Relaxed point defects in Ga3STe2 (Cm)

Each is one defect in a periodic cell, named by the atoms that it adds and removes. Nearby atoms may have rearranged, and its site needn't be the most stable one. Unless it was free, the lattice is the bulk crystal's, which may come from another functional.

Ga in place of one S atom (Ga25S7Te16, charge +3), loosely relaxed in r2SCAN+rVV10:
48
Lattice="-5.7603 5.8597 8.34 -5.7603 -5.8597 8.34 7.7629 5.8597 8.3262" pbc="T T T"
Ga -0.064 -0.038 0.585
Te -2.331 3.875 5.813
Te 0.963 1.912 5.877
Te 4.3 3.859 5.895
S -2.436 -0.006 6.104
Ga -4.686 -3.883 7.063
Ga -4.578 3.749 7.076
Ga -1.362 -1.783 7.187
Ga -4.509 -0.007 7.174
Ga -1.345 1.775 7.161
Ga 1.946 4.019 7.155
Ga 5.211 5.898 9.535
Ga -4.591 -3.68 9.57
Ga -1.346 -1.768 9.62
Ga -4.508 0.034 9.616
Ga -1.347 1.76 9.604
Ga -4.529 3.701 9.553
Ga 1.918 4.013 9.59
Ga -1.154 5.849 9.583
S 0.927 5.855 10.649
S -2.447 -0.002 10.699
Te -5.841 -1.907 10.933
Te 0.955 1.922 10.897
Te -2.362 3.888 10.913
Te 4.293 3.9 10.866
Te -5.836 1.956 10.95
Te -8.14 1.952 14.245
Te -1.474 2.012 14.203
Te -4.822 3.939 14.231
Te 1.916 3.947 14.196
Te 1.91 7.726 14.161
S -4.8 -0.001 14.43
S -1.422 5.87 14.42
Ga -0.33 0.02 15.365
Ga -6.878 -0.03 15.491
Ga -3.816 1.836 15.494
Ga -0.403 4.077 15.503
Ga -3.501 5.858 15.515
Ga -0.38 7.64 15.519
Ga -3.849 1.834 17.929
Ga -0.398 4.071 17.933
Ga -3.49 5.862 17.942
Ga -0.386 7.663 17.945
S -1.412 5.867 19.034
Te -8.169 1.954 19.243
Te -1.485 2.006 19.219
Te -4.796 3.945 19.239
S -3.776 5.81 23.149

Ga in place of one S atom (Ga25S7Te16, charge -1), relaxed in r2SCAN+rVV10:
48
Lattice="-5.7603 5.8597 8.34 -5.7603 -5.8597 8.34 7.7629 5.8597 8.3262" pbc="T T T"
Ga -0.015 0.007 2.286
Te 0.948 1.923 5.752
Te -2.452 3.92 5.858
Te 4.364 3.938 5.94
S -2.455 -0.001 5.967
Ga -1.394 -1.795 7.047
Ga -1.389 1.795 7.038
Ga -4.54 0.01 7.07
Ga 1.97 4.024 7.057
Ga -4.736 -4.025 7.306
Ga -4.737 3.987 7.281
Ga -1.357 -1.76 9.475
Ga -4.547 0.028 9.496
Ga -1.363 1.768 9.474
Ga 1.918 3.987 9.485
Ga -1.162 5.872 9.544
Ga -4.705 3.974 9.726
Ga -4.693 -3.965 9.763
Ga 5.523 5.846 9.869
S -2.45 0.006 10.549
S 0.95 5.843 10.558
Te -5.794 -1.846 10.841
Te 0.933 1.894 10.764
Te -2.294 3.835 10.806
Te 4.175 3.808 10.816
Te -5.802 1.88 10.86
Te -4.803 3.916 14.132
Te -8.221 1.945 14.208
Te 1.946 3.866 14.223
Te 1.936 7.838 14.178
Te -1.397 1.895 14.269
S -4.827 -0.007 14.357
S -1.392 5.843 14.366
Ga -6.908 0.008 15.447
Ga -3.784 1.805 15.411
Ga -3.495 5.863 15.392
Ga -0.38 4.03 15.475
Ga -0.371 7.653 15.466
Ga -0.153 -0.008 15.737
Ga -3.833 1.84 17.841
Ga -3.469 5.875 17.823
Ga -0.365 4.012 17.906
Ga -0.358 7.666 17.903
S -1.421 5.844 18.926
Te -4.807 3.976 19.078
Te -1.587 2.029 19.183
Te -8.051 2.053 19.166
S -3.818 5.854 22.958

Ga in place of one S atom (Ga25S7Te16, charge -3), loosely relaxed in r2SCAN+rVV10:
48
Lattice="-5.7603 5.8597 8.34 -5.7603 -5.8597 8.34 7.7629 5.8597 8.3262" pbc="T T T"
Ga -0.021 0.011 3.295
Te 0.995 1.997 5.83
S -2.441 0 5.928
Te -2.441 3.935 5.866
Te 4.365 3.921 5.902
Ga -1.376 -1.792 7.021
Ga -1.387 1.795 7.02
Ga -4.516 -0.013 7.055
Ga 2.03 4.071 7.165
Ga -4.793 -4.078 7.31
Ga -4.763 4.075 7.321
Ga -1.376 -1.8 9.455
Ga -4.544 -0.009 9.473
Ga -1.387 1.797 9.455
Ga 2.016 4.074 9.584
Ga -1.131 5.857 9.559
Ga -4.977 -4.372 9.783
Ga -4.949 4.37 9.785
Ga 6.014 5.813 9.845
S -2.434 -0.001 10.523
Te -5.786 1.912 10.736
Te 0.943 1.913 10.717
Te -2.378 3.859 10.731
S 0.938 5.854 10.673
Te -5.784 -1.907 10.774
Te 4.292 3.849 10.833
Te -4.78 3.872 14.124
Te -8.205 1.926 14.236
Te 1.948 3.868 14.183
Te 1.949 7.844 14.219
Te -1.414 1.9 14.278
S -4.778 -0.008 14.39
S -1.397 5.836 14.358
Ga -3.499 5.848 15.38
Ga -6.864 -0.005 15.47
Ga -3.774 1.803 15.489
Ga -0.366 4.026 15.47
Ga -0.386 7.654 15.465
Ga -0.096 -0.025 15.705
Ga -3.485 5.848 17.813
Ga -3.774 1.786 17.912
Ga -0.365 3.999 17.905
Ga -0.386 7.661 17.903
S -1.442 5.826 18.921
Te -8.169 2.004 19.048
Te -1.472 1.944 19.134
Te -4.82 3.948 19.077
S -3.82 5.85 22.793

Ga in place of one S atom (Ga25S7Te16, charge +2, atomic moments summing to 0.6 μB), loosely relaxed in r2SCAN+rVV10:
48
Lattice="-5.7603 5.8597 8.34 -5.7603 -5.8597 8.34 7.7629 5.8597 8.3262" pbc="T T T"
Ga -0.077 -0.049 0.765
Te 4.284 3.848 5.826
Te -2.344 3.886 5.798
Te 0.942 1.913 5.881
S -2.456 -0.012 6.1
Ga -4.729 -3.978 7.1
Ga -1.375 1.784 7.149
Ga -4.585 3.712 7.105
Ga 1.967 4.019 7.134
Ga -1.38 -1.788 7.179
Ga -4.532 -0.009 7.172
Ga -4.568 -3.701 9.592
Ga -1.351 -1.752 9.608
Ga -4.509 0.065 9.611
Ga -1.339 1.781 9.593
Ga -4.477 3.762 9.553
Ga 1.979 4.023 9.571
Ga -1.11 5.844 9.571
Ga 5.252 5.941 9.561
S 0.968 5.86 10.631
S -2.441 0.016 10.687
Te -5.827 -1.896 10.921
Te 0.981 1.927 10.86
Te -5.817 1.98 10.936
Te -2.314 3.895 10.92
Te 4.302 3.913 10.886
Te -1.487 2.014 14.135
Te 1.899 7.711 14.134
Te -4.838 3.938 14.226
Te 1.926 3.898 14.233
Te -8.173 1.935 14.267
S -4.802 -0.005 14.407
S -1.42 5.857 14.419
Ga -6.871 -0.042 15.485
Ga -0.501 0.012 15.452
Ga -3.802 1.831 15.466
Ga -0.417 4.042 15.495
Ga -3.504 5.857 15.498
Ga -0.393 7.661 15.493
Ga -3.812 1.844 17.906
Ga -0.393 4.06 17.927
Ga -3.468 5.87 17.921
Ga -0.367 7.706 17.927
S -1.387 5.887 19
Te -8.127 1.949 19.227
Te -1.507 2.032 19.244
Te -4.794 3.956 19.202
S -3.866 5.755 23.297

Ga in place of one S atom (Ga25S7Te16, charge -2, atomic moments summing to 0.5 μB), relaxed in r2SCAN+rVV10:
48
Lattice="-5.7603 5.8597 8.34 -5.7603 -5.8597 8.34 7.7629 5.8597 8.3262" pbc="T T T"
Ga -0.007 0.019 2.827
Te 0.958 1.951 5.768
S -2.45 0.002 5.945
Te -2.454 3.921 5.854
Te 4.351 3.93 5.912
Ga -1.394 -1.787 7.04
Ga -1.39 1.793 7.03
Ga -4.525 0.001 7.069
Ga 1.984 4.05 7.095
Ga -4.764 -4.054 7.299
Ga -4.758 4.025 7.295
Ga -1.37 -1.774 9.468
Ga -4.547 0.01 9.486
Ga -1.382 1.786 9.462
Ga 1.973 4.034 9.519
Ga -1.141 5.867 9.538
Ga -4.84 4.166 9.747
Ga -4.811 -4.154 9.762
Ga 5.761 5.828 9.832
S -2.448 0.007 10.54
S 0.95 5.85 10.602
Te 0.942 1.909 10.727
Te -5.796 -1.88 10.79
Te -5.806 1.889 10.789
Te 4.238 3.837 10.81
Te -2.343 3.852 10.756
Te -4.814 3.913 14.112
Te -8.213 1.94 14.214
Te 1.943 3.872 14.208
Te 1.944 7.832 14.184
Te -1.417 1.902 14.256
S -1.415 5.843 14.34
S -4.801 0.002 14.352
Ga -6.884 -0.001 15.445
Ga -3.791 1.814 15.434
Ga -3.51 5.862 15.377
Ga -0.384 7.646 15.449
Ga -0.395 4.038 15.463
Ga -0.124 -0.016 15.698
Ga -3.474 5.864 17.809
Ga -3.803 1.816 17.863
Ga -0.381 4.013 17.896
Ga -0.383 7.658 17.886
S -1.433 5.842 18.926
Te -8.101 2.033 19.111
Te -1.529 1.981 19.147
Te -4.811 3.965 19.069
S -3.813 5.854 22.869

Te in place of one Ga atom (Ga23S8Te17, charge +1), loosely relaxed in r2SCAN+rVV10:
48
Lattice="-5.7603 5.8597 8.34 -5.7603 -5.8597 8.34 7.7629 5.8597 8.3262" pbc="T T T"
S -0.407 -0.646 2.833
Te 0.948 1.959 5.808
Te -2.473 3.976 5.922
S -2.396 0.075 5.954
Te 4.368 3.939 5.957
Ga -4.68 -3.883 6.805
Ga -1.321 -1.704 7.024
Ga -4.472 0.086 7.013
Ga -1.378 1.857 7.097
Ga 1.966 4.039 7.105
Ga -4.766 4.073 7.297
Ga -1.29 -1.657 9.449
Ga -4.433 0.048 9.419
Te -4.779 -4.174 9.496
Ga -1.421 1.852 9.536
Ga 1.891 3.993 9.525
Ga -1.119 5.86 9.556
Ga 5.647 5.699 9.747
Ga -4.9 3.986 9.754
S -2.43 0.023 10.601
Te -5.756 -1.831 10.723
S 0.926 5.84 10.654
Te 0.886 1.919 10.817
Te 4.16 3.798 10.803
Te -2.445 3.943 10.838
Te -5.831 1.739 10.877
Te -8.059 2.015 14.117
Te 1.888 4.045 14.101
Te -4.724 3.902 14.188
Te 1.942 7.913 14.215
Te -1.403 1.891 14.258
S -4.8 0.004 14.375
S -1.415 5.883 14.37
Ga -0.432 4.053 15.441
Ga -3.502 5.891 15.444
Ga -6.865 0.034 15.465
Ga -3.759 1.794 15.486
Ga -0.375 7.654 15.5
Ga -0.101 0.022 15.639
Ga -3.758 1.769 17.915
Ga -0.469 3.997 17.868
Ga -3.518 5.875 17.877
Ga -0.411 7.612 17.929
S -1.45 5.796 18.991
Te -8.074 2.129 19.126
Te -4.792 3.911 19.148
Te -1.421 1.91 19.196
S -3.775 5.903 22.841

Te in place of one Ga atom (Ga23S8Te17, charge -1), loosely relaxed in r2SCAN+rVV10:
48
Lattice="-5.7603 5.8597 8.34 -5.7603 -5.8597 8.34 7.7629 5.8597 8.3262" pbc="T T T"
S -0.112 0.006 2.326
Te 0.785 2.077 5.589
Te 4.305 3.923 5.89
Te -2.431 3.971 5.921
S -2.408 0.003 6.102
Ga 1.884 3.924 7.004
Ga -4.494 0.023 7.147
Ga -1.301 1.837 7.088
Ga -4.739 -4.033 7.154
Ga -4.732 4.155 7.151
Ga -1.435 -1.764 7.267
Ga 1.939 3.948 9.44
Ga -1.403 1.786 9.539
Ga 5.611 5.881 9.494
Ga -4.819 -4.058 9.584
Ga -4.526 0.025 9.565
Ga -4.806 4.097 9.557
Ga -1.135 5.852 9.596
Ga -1.455 -1.824 9.695
Te 4.306 3.876 10.646
S 0.986 5.768 10.588
S -2.466 0.026 10.695
Te -5.85 -1.91 10.768
Te -5.89 1.986 10.751
Te -2.464 3.892 10.806
Te 0.862 1.99 10.953
S -0.869 5.896 13.795
Te -1.472 2.01 14.223
Te 2.072 3.89 14.202
Te -8.12 1.994 14.284
Te -4.858 4.012 14.336
Te 2.092 7.897 14.255
S -4.804 0.039 14.412
Ga -0.36 7.559 15.24
Ga -0.388 4.219 15.273
Ga -0.147 0.041 15.417
Ga -6.858 0.016 15.508
Ga -3.793 1.836 15.49
Te -3.181 5.485 15.981
Ga -0.397 4.126 17.72
Ga -0.461 7.598 17.723
Ga -3.812 1.793 17.919
Ga -3.669 5.695 18.455
Te -1.425 2.018 19.048
S -1.39 5.855 19.037
Te -8.269 1.911 19.214
Te -4.966 3.689 19.439
S -3.807 5.912 22.705

Te in place of one Ga atom (Ga23S8Te17, charge -3), loosely relaxed in r2SCAN+rVV10:
48
Lattice="-5.7603 5.8597 8.34 -5.7603 -5.8597 8.34 7.7629 5.8597 8.3262" pbc="T T T"
S -0.045 -0.023 2.349
Te -2.487 3.816 5.681
Te 0.897 2.005 5.996
Te 4.387 3.942 5.967
S -2.392 -0.001 6.191
Ga 1.977 4.18 7.147
Ga -4.636 -4.085 7.231
Ga -1.456 -1.934 7.229
Ga -4.507 0.01 7.181
Ga -1.443 1.895 7.247
Ga -4.649 4.064 7.242
Te -0.942 5.949 8.934
Ga -4.516 -0.007 9.607
Ga 1.794 4.244 9.588
Ga 5.632 5.898 9.605
Ga -4.631 -4.097 9.7
Ga -1.556 -1.983 9.677
Ga -1.543 1.944 9.688
Ga -4.654 4.042 9.701
S -2.433 -0.01 10.613
Te 4.345 3.85 10.645
Te 0.913 1.976 10.726
Te -5.865 -1.956 10.75
Te -5.881 1.919 10.79
Te -2.615 3.71 11.242
S 1.592 5.838 11.172
S -4.606 0 14.026
Te -8.275 2.049 13.957
Te -1.334 1.943 14.227
Te -4.864 3.898 14.306
Te 2.013 3.87 14.268
S -1.431 5.876 14.292
Te 1.996 7.858 14.264
Ga -6.803 0.026 14.815
Ga -3.731 1.718 15.433
Ga -0.371 4.105 15.433
Ga -3.487 5.867 15.439
Ga -0.376 7.629 15.448
Ga -0.046 0.031 15.547
Ga -4.308 1.503 17.819
Ga -0.408 4.048 17.843
Ga -3.56 5.843 17.853
Ga -0.402 7.6 17.858
S -1.488 5.829 18.936
Te -1.501 1.997 18.966
Te -4.863 3.845 19.034
Te -8.42 2.203 19.646
S -3.723 5.849 22.814

Te in place of one Ga atom (Ga23S8Te17, charge -5), relaxed in r2SCAN+rVV10:
48
Lattice="-5.7603 5.8597 8.34 -5.7603 -5.8597 8.34 7.7629 5.8597 8.3262" pbc="T T T"
S -0.109 -0.048 2.228
Te 0.826 2.024 5.451
Te -2.327 3.863 6.016
S -2.344 -0.024 6.061
Ga 1.888 3.844 6.977
Ga -4.806 -3.997 7.083
Ga -4.473 0.041 7.052
Ga -1.145 1.72 7.102
Ga -4.731 4.121 7.051
Ga 1.968 3.707 9.439
Ga -4.891 -4.061 9.5
Ga -1.403 -1.874 9.496
Ga -4.482 0.079 9.468
Ga -4.758 4.067 9.464
Ga 5.539 5.709 9.475
Ga -1.236 1.718 9.557
Ga -1.056 5.86 9.564
Te 4.383 3.563 10.543
S 1.031 5.717 10.549
S -2.407 -0.044 10.576
Te -5.86 -1.849 10.666
Te -5.748 2.01 10.702
Te -2.399 3.894 10.693
Te 0.776 2.069 11.255
S -0.985 5.917 13.82
Te -1.506 -1.834 14.049
Te 2.184 7.91 14.009
Te -4.822 3.868 14.138
Te -8.212 1.906 14.233
S -4.789 -0.012 14.416
Te -1.475 2.101 14.376
Te 1.881 3.961 14.357
Ga -0.288 7.696 15.052
Ga -0.182 0.017 15.408
Ga -7.046 4.006 15.409
Ga -6.836 0.022 15.484
Ga -3.861 1.866 15.472
Ga -1.116 4.564 15.681
Te -3.239 6.417 16.479
Ga -0.31 7.417 17.449
Ga -3.697 1.719 17.9
Ga -0.43 5.047 18.016
Ga -3.511 5.8 18.881
Te -1.358 1.8 19.037
Te -8.29 1.928 19.102
Te -5.005 3.65 19.304
S -1.69 5.167 19.967
S -3.845 5.907 22.665

Te in place of one Ga atom (Ga23S8Te17, charge -2, atomic moments summing to 0.6 μB), loosely relaxed in r2SCAN+rVV10:
48
Lattice="-5.7603 5.8597 8.34 -5.7603 -5.8597 8.34 7.7629 5.8597 8.3262" pbc="T T T"
S -0.036 -0.02 2.317
Te -2.535 3.757 5.644
Te 0.897 1.982 5.986
Te 4.348 3.927 5.977
S -2.412 -0.04 6.151
Ga -4.664 -4.091 7.202
Ga -1.462 -1.938 7.223
Ga -4.522 -0.003 7.16
Ga -1.453 1.843 7.191
Ga -4.716 4.047 7.162
Ga 1.937 4.153 7.18
Te -1.034 5.886 8.959
Ga -4.503 -0.007 9.586
Ga -1.487 1.9 9.624
Ga -4.719 4.041 9.61
Ga 1.847 4.241 9.623
Ga 5.662 5.882 9.555
Ga -4.607 -4.093 9.669
Ga -1.522 -1.973 9.682
S -2.428 0.014 10.622
Te -5.854 -1.95 10.747
Te 4.368 3.88 10.672
Te -5.826 1.932 10.807
Te 0.914 1.999 10.763
Te -2.511 3.892 10.992
S 1.496 5.848 11.174
Te -8.272 2.027 13.966
S -4.669 -0.003 14.112
Te -1.438 1.95 14.248
Te 1.956 7.823 14.23
Te -4.845 3.87 14.342
Te 1.978 3.863 14.264
S -1.453 5.871 14.323
Ga -6.901 -0.059 14.835
Ga -0.405 4.084 15.431
Ga -0.079 0.034 15.491
Ga -3.817 1.694 15.526
Ga -3.499 5.869 15.484
Ga -0.387 7.626 15.46
Ga -0.393 4.091 17.843
Ga -3.541 5.873 17.903
Ga -0.38 7.622 17.876
Ga -3.872 1.62 18
Te -1.401 1.997 19.043
S -1.46 5.85 18.972
Te -4.836 3.884 19.092
Te -8.413 2.221 19.645
S -3.757 5.86 22.759

Te in place of one Ga atom (Ga23S8Te17, charge -4, atomic moments summing to 0.5 μB), loosely relaxed in r2SCAN+rVV10:
48
Lattice="-5.7603 5.8597 8.34 -5.7603 -5.8597 8.34 7.7629 5.8597 8.3262" pbc="T T T"
S -0.019 -0.005 2.374
Te -2.523 3.803 5.624
Te 0.891 1.996 6.003
Te 4.423 3.935 5.995
S -2.383 0.017 6.213
Ga 1.978 4.179 7.138
Ga -4.555 -4.116 7.25
Ga -1.445 -1.926 7.237
Ga -4.505 0.002 7.187
Ga -1.467 1.952 7.242
Ga -4.596 4.019 7.26
Te -1.176 5.883 8.786
Ga -4.517 0.019 9.617
Ga 1.865 4.216 9.587
Ga 5.671 5.936 9.606
Ga -4.607 -4.064 9.722
Ga -1.57 -1.952 9.689
Ga -1.541 1.987 9.684
Ga -4.614 4.069 9.717
S -2.428 0.023 10.622
Te 4.35 3.889 10.646
Te 0.926 1.953 10.716
Te -5.853 -1.92 10.801
Te -5.871 1.947 10.818
S 1.463 5.838 11.095
Te -2.595 3.721 11.29
Te -8.266 2.119 13.909
S -4.55 -0.002 14.009
Te -1.29 1.936 14.266
Te -4.848 3.902 14.32
Te 2.025 3.857 14.283
S -1.418 5.868 14.326
Te 1.983 7.825 14.272
Ga -6.791 0.036 14.636
Ga -3.482 5.866 15.442
Ga -3.712 1.703 15.478
Ga -0.324 4.114 15.471
Ga -0.353 7.61 15.477
Ga 0.006 0.02 15.553
Ga -4.705 1.415 17.715
Ga -0.396 4.039 17.884
Ga -3.558 5.815 17.857
Ga -0.399 7.605 17.889
Te -1.521 1.979 18.933
Te -4.868 3.818 19.019
S -1.49 5.832 18.965
Te -8.372 2.193 19.661
S -3.674 5.822 22.837

Te in place of one S atom (Ga24S7Te17, charge -2), relaxed in r2SCAN+rVV10:
48
Lattice="-5.7603 5.8597 8.34 -5.7603 -5.8597 8.34 7.7629 5.8597 8.3262" pbc="T T T"
Te -0.193 0.033 2.584
Te -2.406 3.869 5.917
Te 4.317 3.943 5.884
Te 0.991 1.863 5.955
S -2.316 -0.065 6.15
Ga 1.96 4.079 7.116
Ga -4.705 -4.03 7.172
Ga -4.428 -0.015 7.151
Ga -1.348 1.782 7.191
Ga -4.729 4.014 7.165
Ga 5.336 6.028 9.439
Ga 1.895 4.141 9.538
Ga -4.715 -3.944 9.587
Ga -4.533 0.021 9.566
Ga -1.385 1.798 9.624
Ga -4.77 3.968 9.581
Ga -1.093 5.857 9.59
Ga -1.248 -1.748 9.707
S -2.489 0.025 10.681
Te 4.261 3.953 10.719
Te -5.86 -1.904 10.789
Te -5.86 1.927 10.833
Te 0.991 1.98 10.777
Te -2.45 3.902 10.83
S 0.871 5.758 10.814
Te -1.209 2.027 13.896
S -4.887 -0.162 14.194
Te 2.049 3.927 14.203
Te 1.993 7.786 14.217
Te -8.106 1.96 14.321
Te -4.65 3.71 14.305
S -1.406 5.881 14.383
Ga -0.143 0.131 15.362
Ga -0.344 4.033 15.378
Ga -0.372 7.689 15.436
Ga -6.79 -0.03 15.491
Ga -3.428 1.345 15.54
Ga -3.483 5.725 15.497
Ga -6.929 3.995 15.603
Ga -4.396 1.941 17.821
Ga -0.445 4.035 17.818
Ga -3.535 5.83 17.927
Ga -0.408 7.708 17.858
S -1.404 5.889 18.92
Te -1.736 2.087 19.016
Te -8.141 1.982 19.176
Te -4.854 4.214 19.533
S -3.721 5.858 22.797

Te in place of one S atom (Ga24S7Te17, charge -4), loosely relaxed in r2SCAN+rVV10:
48
Lattice="-5.7603 5.8597 8.34 -5.7603 -5.8597 8.34 7.7629 5.8597 8.3262" pbc="T T T"
Te -0.223 -0.326 2.382
Te -2.341 3.994 5.754
Te 4.421 3.934 5.878
Te 0.989 2.027 6.017
S -2.451 0.1 6.092
Ga -1.353 -1.69 7.141
Ga -1.463 1.957 7.149
Ga -4.81 4.629 7.055
Ga -4.552 0.22 7.164
Ga 2.204 4.119 7.262
Ga -4.973 -4.362 9.19
Ga 5.057 5.601 9.343
Ga -4.592 3.466 9.362
Ga -1.447 -1.8 9.543
Ga -4.617 -0.024 9.573
Ga -1.479 1.862 9.575
Ga -1.145 5.786 9.57
Ga 2.045 4.01 9.691
Te -5.783 -2.174 10.593
S -2.503 -0.002 10.601
S 0.939 5.857 10.674
Te 0.835 1.906 10.817
Te -2.32 3.921 10.987
Te -5.893 1.594 11.163
Te 4.144 3.606 11.204
Te -1.426 1.981 14.188
Te 1.918 4.103 14.213
Te 1.961 8.003 14.24
Te -8.044 2.029 14.264
Te -4.735 3.963 14.32
S -4.692 0.006 14.504
S -1.388 5.972 14.541
Ga 2.95 1.792 15.096
Ga 0.413 0.128 15.36
Ga -6.838 -0.024 15.481
Ga -0.416 4.038 15.473
Ga -3.647 1.815 15.558
Ga -3.48 5.935 15.574
Ga -0.297 7.794 15.613
Ga -0.442 3.901 17.893
Ga -3.75 1.8 17.984
Ga -3.534 5.846 17.991
Ga -0.364 7.64 18.089
Te -8.33 1.911 18.939
S -1.428 5.729 18.969
Te -4.901 3.892 19.161
Te -1.505 1.947 19.301
S -3.613 6.201 21.866

Te in place of one S atom (Ga24S7Te17, charge -3, atomic moments summing to 0.6 μB), relaxed in r2SCAN+rVV10:
48
Lattice="-5.7603 5.8597 8.34 -5.7603 -5.8597 8.34 7.7629 5.8597 8.3262" pbc="T T T"
Te -0.265 -0.102 2.477
Te 4.355 3.877 5.818
Te -2.401 3.971 5.884
S -2.41 0.053 6.039
Te 0.985 2.004 5.99
Ga -1.342 -1.731 7.137
Ga -4.501 0.112 7.112
Ga -1.422 1.882 7.146
Ga 2.167 4.094 7.249
Ga -4.889 -4.18 9.303
Ga 4.99 5.739 9.374
Ga -1.431 -1.781 9.549
Ga -4.558 0.012 9.524
Ga -4.696 3.86 9.462
Ga -1.439 1.819 9.574
Ga -1.122 5.82 9.602
Ga 2.03 4.007 9.682
Te -5.779 -2.022 10.648
S -2.494 0.001 10.63
S 0.955 5.852 10.7
Te 0.857 1.905 10.847
Te -5.849 1.821 10.905
Te -2.359 3.902 10.925
Te 4.192 3.673 11.127
Te -1.364 1.885 14.24
Te 1.93 4.02 14.213
Te 1.941 7.89 14.216
Te -8.034 1.997 14.25
Te -4.729 3.912 14.312
S -4.716 -0.009 14.493
S -1.416 5.869 14.477
Ga 2.992 1.755 15.172
Ga 2.806 10.251 15.342
Ga 0.369 -0.137 15.398
Ga -6.831 -0.013 15.519
Ga -0.407 3.987 15.481
Ga -3.492 5.895 15.547
Ga -0.372 7.715 15.508
Ga -3.628 1.774 15.556
Ga -0.443 3.947 17.907
Ga -3.744 1.801 17.984
Ga -3.517 5.857 17.971
Ga -0.416 7.685 17.965
Te -8.297 1.944 19.005
S -1.404 5.799 18.959
Te -4.887 3.91 19.154
Te -1.54 2.049 19.369
S -3.509 6.098 21.979

S in place of one Ga atom (Ga23S9Te16, charge +1), loosely relaxed in r2SCAN+rVV10:
48
Lattice="-5.7603 5.8597 8.34 -5.7603 -5.8597 8.34 7.7629 5.8597 8.3262" pbc="T T T"
S 0.002 0.105 1.837
Te 4.271 3.851 5.81
Te 0.919 1.897 5.883
Te -2.366 3.894 5.877
S -2.446 -0.045 6.212
Ga -4.753 3.948 6.977
Ga 1.971 3.989 7.135
Ga -1.377 1.788 7.189
Ga -1.415 -1.856 7.289
Ga -4.531 -0.062 7.28
S -5.143 -4.115 9.085
Ga -4.658 4.019 9.4
Ga 5.52 5.861 9.421
Ga -1.371 1.822 9.627
Ga 2.013 4.04 9.565
Ga -4.543 0.005 9.75
Ga -1.148 5.98 9.697
Ga -1.398 -1.876 9.752
S 1.004 5.854 10.63
S -2.4 0.035 10.709
Te -5.802 2.129 10.817
Te -2.434 3.946 10.812
Te 4.354 3.95 10.817
Te 0.966 1.981 10.856
Te -5.839 -1.691 11.188
Te -1.443 2.01 14.208
Te 1.95 3.905 14.216
Te 1.949 7.677 14.198
Te -8.175 1.93 14.253
Te -4.864 3.889 14.308
S -4.828 -0.003 14.5
S -1.425 5.829 14.47
Ga 2.892 1.639 15.146
Ga -0.215 -0.029 15.329
Ga -3.743 1.81 15.515
Ga -3.528 5.852 15.511
Ga -0.394 7.672 15.462
Ga -6.919 -0.004 15.566
Ga -0.341 4.041 15.571
Ga -3.506 5.879 17.938
Ga -0.377 7.713 17.907
Ga -3.714 1.823 17.96
Ga -0.229 4.133 18.036
S -1.43 5.936 18.982
Te -1.336 1.975 19.148
Te -4.731 3.919 19.205
Te -8.07 1.979 19.425
S -3.9 5.694 22.557

S in place of one Ga atom (Ga23S9Te16, charge -1), loosely relaxed in r2SCAN+rVV10:
48
Lattice="-5.7603 5.8597 8.34 -5.7603 -5.8597 8.34 7.7629 5.8597 8.3262" pbc="T T T"
S -0.035 -0.036 2.276
Te -2.472 3.911 5.948
S -2.431 0.063 6.037
Te 0.933 1.97 5.985
Te 4.218 3.879 5.954
Ga -1.444 -1.796 7.086
Ga -4.525 0.014 7.096
Ga -1.407 1.807 7.244
Ga -4.836 4.033 7.198
Ga 1.893 4.088 7.315
Ga -4.809 -4.162 9.421
Ga -1.414 -1.807 9.511
Ga -4.472 -0.012 9.529
Ga 5.637 5.844 9.543
Ga -4.699 3.982 9.627
Ga -1.443 1.857 9.681
Ga 1.921 4.154 9.763
Te -5.681 -2.03 10.748
S -2.436 -0.058 10.657
Te 4.399 3.847 10.736
Te -5.816 1.869 10.826
Te 0.946 1.924 10.873
Te -2.464 3.874 10.901
S 1.376 5.84 11.146
Te -8.321 2.073 14.003
Te -1.468 1.931 14.233
Te 1.899 3.924 14.172
Te 1.91 7.831 14.197
Te -4.815 3.861 14.302
S -4.836 0.01 14.428
S -1.478 5.843 14.384
Ga -7.035 0.177 15.184
Ga 2.912 1.777 15.333
Ga -0.167 -0.011 15.459
Ga -0.416 4.046 15.454
Ga -3.526 5.845 15.527
Ga -0.42 7.627 15.471
Ga -3.777 1.762 15.624
S -6.564 0.756 17.298
Ga -0.332 4.008 17.883
Ga -3.514 5.839 17.95
Ga -0.358 7.583 17.89
Ga -3.772 1.645 18.076
Te -8.122 1.768 18.861
S -1.405 5.793 18.983
Te -4.845 3.867 19.125
Te -1.324 1.968 19.174
S -3.865 5.793 22.676

S in place of one Ga atom (Ga23S9Te16, charge -3), loosely relaxed in r2SCAN+rVV10:
48
Lattice="-5.7603 5.8597 8.34 -5.7603 -5.8597 8.34 7.7629 5.8597 8.3262" pbc="T T T"
S -0.026 -0.026 2.355
Te 0.914 1.938 5.941
Te -2.406 3.873 5.896
Te 4.374 3.91 6.006
S -2.4 -0.014 6.122
Ga -4.639 -4.098 7.227
Ga -1.48 -1.961 7.227
Ga -4.473 0.012 7.182
Ga -4.725 4.048 7.233
Ga 1.944 4.085 7.159
Ga -1.391 1.781 7.254
Ga -4.49 -0.002 9.617
Ga 1.91 4.12 9.625
Ga 5.655 5.954 9.613
Ga -4.604 -4.102 9.706
Ga -1.588 -1.958 9.684
Ga -1.491 1.893 9.68
Ga -4.659 4.045 9.672
Te 4.368 3.867 10.645
S -2.443 0.014 10.693
Te -5.842 -1.96 10.758
Te -5.823 1.932 10.838
Te 0.95 1.893 10.784
Te -2.378 4 10.853
S 1.323 5.754 11.038
Te -8.305 2.038 13.921
S -4.639 -0.052 14.104
Te -1.374 1.946 14.217
Te 2 7.825 14.226
Te -4.851 3.851 14.313
Te 2.002 3.871 14.3
S -1.416 5.846 14.331
Ga -6.773 0.144 14.963
Ga -3.486 5.831 15.449
Ga -0.066 0.04 15.545
Ga -3.708 1.691 15.478
Ga -0.375 4.068 15.484
Ga -0.345 7.6 15.469
S -6.792 0.901 17.015
Ga -4.63 1.4 17.716
Ga -0.417 3.987 17.903
Ga -3.544 5.786 17.867
Ga -0.359 7.582 17.887
Te -4.874 3.78 18.998
S -1.468 5.812 18.956
Te -1.492 1.958 19.075
Te -8.378 2.157 19.65
S -3.752 5.851 22.79
